Relaxed structures: Si0.1875Ge0.8125/Ge on Si0.1875Ge0.8125(001)

Each layer is strained to the substrate's lattice, and an alloy is one quasirandom cell.

A superlattice of the two layers (Ge87Si9), relaxed in r2SCAN:
96
Lattice="7.9323 0 0 0 7.9323 0 0 0 33.8439" pbc="T T T"
Ge -0.001 3.965 0.697
Ge 3.966 3.965 0.711
Ge 3.992 7.931 0.739
Ge 7.906 7.931 0.726
Ge 1.976 0.027 2.135
Ge 1.975 3.938 2.124
Ge 5.956 3.993 2.122
Si 5.956 7.906 2.123
Si 1.972 1.988 3.518
Ge 5.96 1.956 3.486
Ge 1.971 5.944 3.518
Si 5.96 5.975 3.487
Ge 0.018 1.985 4.922
Ge 3.947 1.986 4.872
Ge 4.001 5.949 4.872
Ge 7.896 5.949 4.922
Ge 3.966 0.001 6.282
Si 7.931 0.001 6.283
Ge 3.998 3.967 6.3
Si 7.902 3.967 6.301
Ge 5.978 0.005 7.666
Ge 1.955 3.971 7.669
Si 5.977 3.962 7.666
Ge 1.954 7.928 7.667
Ge 1.974 1.979 9.092
Ge 5.959 2.012 9.059
Ge 5.96 5.922 9.059
Ge 1.974 5.953 9.092
Ge 3.981 1.982 10.487
Ge 7.918 1.982 10.505
Ge 3.973 5.949 10.487
Ge 7.927 5.949 10.505
Ge 3.967 3.965 11.905
Ge 7.931 3.965 11.914
Ge 4 7.931 11.918
Ge 7.899 7.931 11.928
Ge 1.984 0.026 13.316
Ge 1.984 3.938 13.327
Ge 5.948 3.993 13.328
Si 5.948 7.907 13.325
Si 1.985 1.98 14.708
Ge 5.949 1.955 14.689
Ge 1.983 5.952 14.709
Si 5.947 5.977 14.69
Ge 0.024 1.978 16.091
Ge 3.943 1.978 16.089
Ge 3.997 5.956 16.089
Ge 7.9 5.956 16.091
Ge 0 0.001 17.52
Ge 3.966 0.001 17.517
Ge 3.972 3.967 17.506
Ge 7.927 3.967 17.509
Ge 5.947 0.006 18.937
Ge 1.985 3.972 18.925
Ge 5.947 3.961 18.935
Ge 1.985 7.927 18.936
Ge 1.983 1.985 20.347
Ge 5.949 1.984 20.359
Ge 1.983 5.948 20.356
Ge 5.949 5.949 20.35
Ge 0.002 1.984 21.774
Ge 3.964 1.984 21.774
Ge 3.967 5.948 21.774
Ge 7.931 5.948 21.774
Ge 0.001 0 23.194
Ge 3.966 0 23.194
Ge 0 3.966 23.195
Ge 3.966 3.966 23.196
Ge 1.983 0 24.615
Ge 5.95 0 24.615
Ge 1.983 3.967 24.616
Ge 5.95 3.966 24.615
Ge 1.983 1.983 26.035
Ge 5.95 1.984 26.036
Ge 1.983 5.949 26.035
Ge 5.95 5.949 26.036
Ge 0.001 1.984 27.457
Ge 3.966 1.984 27.456
Ge 0.001 5.948 27.457
Ge 3.965 5.948 27.456
Ge 0 0 28.877
Ge 3.966 0 28.875
Ge 0.001 3.966 28.88
Ge 3.965 3.966 28.878
Ge 1.984 0.001 30.296
Ge 1.984 3.964 30.307
Ge 5.948 3.967 30.298
Ge 5.948 7.93 30.296
Ge 1.985 1.976 31.729
Ge 5.948 1.982 31.712
Ge 5.948 5.95 31.721
Ge 1.985 5.956 31.72
Ge 3.976 1.976 33.145
Ge 7.923 1.976 33.137
Ge 0.002 5.955 33.137
Ge 3.964 5.955 33.145
